Relaxed crystal structures

Mn2V3O8 (C2/m), relaxed in HSE06:
{"group": "C2/m", "cell": {"a": 10.513, "b": 6.012, "c": 4.806, "beta": 110.63}, "sites": [["Mn", "4i", 0.2789, 0, 0.8432], ["V", "2a", 0, 0, 0], ["V", "4h", 0, 0.2691, 0.5], ["O", "4i", 0.1035, 0, 0.3943], ["O", "4i", 0.3994, 0, 0.5782], ["O", "8j", 0.1124, 0.2219, 0.8885]]}

Mn2V3O8 (P63), relaxed in HSE06:
{"group": "P6_3", "cell": {"a": 5.853, "c": 9.721}, "sites": [["Mn", "2b", "1/3", "2/3", 0], ["Mn", "2b", "1/3", "2/3", 0.3995], ["V", "6c", 0.1528, 0.3241, 0.6838], ["O", "2a", 0, 0, 0.0801], ["O", "2b", "1/3", "2/3", 0.7911], ["O", "6c", 0.0399, 0.5039, 0.5694], ["O", "6c", 0.1407, 0.3192, 0.2779]]}

TbFeO3 (Pnma), relaxed in r2SCAN:
{"group": "Pnma", "cell": {"a": 5.61, "b": 7.608, "c": 5.281}, "sites": [["Tb", "4c", 0.0696, 0.25, 0.481], ["Fe", "4a", 0, 0, 0], ["O", "4c", 0.4633, 0.25, 0.6084], ["O", "8d", 0.1962, 0.5558, 0.694]]}

TbCrO3 (Pnma), relaxed in r2SCAN:
{"group": "Pnma", "cell": {"a": 5.53, "b": 7.552, "c": 5.252}, "sites": [["Tb", "4c", 0.0663, 0.25, 0.4825], ["Cr", "4a", 0, 0, 0], ["O", "4c", 0.4679, 0.25, 0.6021], ["O", "8d", 0.1998, 0.5524, 0.6953]]}

Co2FeO4 (Imma), relaxed in r2SCAN:
{"group": "Imma", "cell": {"a": 5.79, "b": 5.823, "c": 8.223}, "sites": [["Co", "4c", 0.25, 0.25, 0.25], ["Co", "4e", 0, 0.25, 0.6234], ["Fe", "4a", 0, 0, 0], ["O", "8h", 0, 0.0283, 0.2448], ["O", "8i", 0.2356, 0.25, 0.0158]]}
